Relaxed structures: Im-3m Na(110) on Fm-3m NdS(100)

12 cells of Na(110) on 9 of NdS(100), with [3-3-1] along [01-3]; the film is strained by +0.5% and −0.9% in the plane and +0.3% along its normal. The learned potential PET-MAD placed the film on the substrate, for up to three pairs of terminations. DFT then relaxed up to 6 Å on each side of the interface, with the rest of the substrate held and the rest of the film rigid, and the same atoms of each slab alone.

The interface (Na48Nd45S45), relaxed in r2SCAN+rVV10:
138
Lattice="4.0555 8.111 0 -16.2221 4.0555 0 0 0 38.4" pbc="T T F"
S -6.082 2.035 7.23
S -2.027 2.035 7.23
S -14.194 6.091 7.23
S -10.138 6.091 7.23
S -6.083 6.091 7.23
S -2.027 6.091 7.23
S 2.029 6.091 7.23
S -10.138 10.146 7.23
S -6.082 10.146 7.23
Nd 0 0.007 7.489
Nd -12.167 4.062 7.489
Nd -8.111 4.062 7.489
Nd -4.056 4.062 7.489
Nd 0 4.062 7.489
Nd -12.167 8.118 7.489
Nd -8.111 8.118 7.489
Nd -4.056 8.118 7.489
Nd 0 8.118 7.489
S 0 0.006 10.318
Nd -6.082 2.033 10.3
Nd -2.027 2.033 10.3
S -12.167 4.062 10.318
S -8.111 4.062 10.318
S -4.056 4.062 10.318
S 0 4.062 10.318
Nd -14.193 6.089 10.3
Nd -10.138 6.089 10.3
Nd -6.082 6.089 10.3
Nd -2.027 6.089 10.3
Nd 2.029 6.089 10.3
S -12.167 8.117 10.318
S -8.111 8.117 10.318
S -4.056 8.117 10.318
S 0 8.117 10.318
Nd -10.138 10.144 10.3
Nd -6.082 10.144 10.3
Nd 0 0 13.257
S -6.083 2.028 13.257
S -2.028 2.028 13.257
Nd -12.167 4.056 13.257
Nd -8.111 4.056 13.257
Nd -4.056 4.056 13.257
Nd 0 4.056 13.257
S -14.194 6.083 13.257
S -10.139 6.083 13.257
S -6.083 6.083 13.257
S -2.028 6.083 13.257
S 2.028 6.083 13.257
Nd -12.167 8.111 13.257
Nd -8.111 8.111 13.257
Nd -4.056 8.111 13.257
Nd 0 8.111 13.257
S -10.139 10.139 13.257
S -6.083 10.139 13.257
S -16.22 4.054 16.101
S -12.165 4.054 16.095
S -8.11 4.051 16.098
S -4.053 4.051 16.106
S 0.002 4.055 16.102
S -12.163 8.11 16.118
S -8.11 8.108 16.117
S -4.055 8.107 16.104
S 0 8.11 16.109
Nd -6.082 2.025 16.183
Nd -2.026 2.025 16.18
Nd -14.193 6.082 16.17
Nd -10.136 6.078 16.174
Nd -6.082 6.076 16.186
Nd -2.027 6.08 16.188
Nd 2.029 6.085 16.186
Nd -10.136 10.139 16.177
Nd -6.081 10.135 16.173
Nd -12.161 4.053 18.872
Nd -8.114 4.052 18.881
Nd -4.066 4.057 18.896
Nd 0.003 4.057 18.887
Nd -12.166 8.119 18.921
Nd -8.106 8.098 18.919
Nd -4.057 8.1 18.888
Nd 0.017 8.092 18.901
Nd -12.157 12.16 18.887
S -6.077 2.012 19.109
S -2.028 2.03 19.101
S -14.193 6.083 19.077
S -10.143 6.077 19.088
S -6.084 6.069 19.127
S -2.03 6.078 19.127
S 2.033 6.085 19.126
S -10.124 10.139 19.097
S -6.077 10.131 19.086
Na -10.499 5.578 21.941
Na -14.61 6.065 21.929
Na -5.522 10.162 21.942
Na -2.328 2.775 21.963
Na -1.601 9.369 21.995
Na -9.621 10.63 21.967
Na -6.525 4.537 22.202
Na -3.641 6.418 22.279
Na 2.701 7.645 22.314
Na -0.043 5.638 22.351
Na -7.814 7.651 22.747
Na -12.235 8.528 22.778
Na -4.542 3.679 25.145
Na -0.527 2.649 25.158
Na -8.675 4.717 25.21
Na -12.713 5.69 25.192
Na 0.674 8.435 25.178
Na -3.332 9.454 25.175
Na -7.358 10.465 25.22
Na -11.381 11.44 25.265
Na -1.917 6.05 25.439
Na 2.029 5.078 25.484
Na -5.853 7.024 25.452
Na -10.023 8.075 25.47
Na -2.593 3.19 28.271
Na -6.648 4.204 28.271
Na -10.704 5.218 28.271
Na 0.111 5.556 28.271
Na -14.759 6.232 28.271
Na -3.945 6.57 28.271
Na -8 7.584 28.271
Na 2.814 7.922 28.271
Na -12.056 8.598 28.271
Na -1.241 8.935 28.271
Na -5.297 9.949 28.271
Na -9.352 10.963 28.271
Na -0.565 2.687 31.234
Na -4.621 3.701 31.234
Na -8.676 4.715 31.234
Na 2.139 5.053 31.234
Na -12.732 5.729 31.234
Na -1.917 6.067 31.234
Na -5.972 7.081 31.234
Na -10.028 8.095 31.234
Na 0.787 8.433 31.234
Na -3.269 9.447 31.234
Na -7.324 10.46 31.234
Na -11.38 11.474 31.234

The strained slab of Im-3m Na(110) alone (Na48), relaxed in r2SCAN+rVV10:
48
Lattice="4.0555 8.111 0 -16.2221 4.0555 0 0 0 22.4" pbc="T T F"
Na -2.591 3.206 6.72
Na -6.644 4.218 6.746
Na -10.686 5.219 6.725
Na 0.124 5.552 6.719
Na -14.768 6.22 6.725
Na -3.932 6.585 6.716
Na -7.983 7.6 6.719
Na 2.805 7.92 6.732
Na -12.05 8.587 6.724
Na -1.22 8.92 6.71
Na -5.275 9.96 6.733
Na -9.349 10.969 6.745
Na -0.564 2.691 9.749
Na -4.606 3.697 9.723
Na -8.657 4.71 9.737
Na 2.151 5.045 9.723
Na -12.71 5.729 9.734
Na -1.92 6.069 9.716
Na -5.956 7.085 9.724
Na -10.003 8.092 9.722
Na 0.793 8.443 9.724
Na -3.272 9.446 9.71
Na -7.298 10.467 9.731
Na -11.37 11.467 9.733
Na -2.577 3.192 12.699
Na -6.633 4.206 12.699
Na -10.689 5.22 12.699
Na 0.126 5.558 12.699
Na -14.744 6.234 12.699
Na -3.929 6.572 12.699
Na -7.985 7.586 12.699
Na 2.83 7.924 12.699
Na -12.04 8.6 12.699
Na -1.226 8.938 12.699
Na -5.281 9.951 12.699
Na -9.337 10.965 12.699
Na -0.549 2.689 15.662
Na -4.605 3.703 15.662
Na -8.661 4.717 15.662
Na 2.154 5.055 15.662
Na -12.716 5.731 15.662
Na -1.901 6.069 15.662
Na -5.957 7.083 15.662
Na -10.012 8.097 15.662
Na 0.802 8.435 15.662
Na -3.253 9.449 15.662
Na -7.309 10.463 15.662
Na -11.364 11.476 15.662
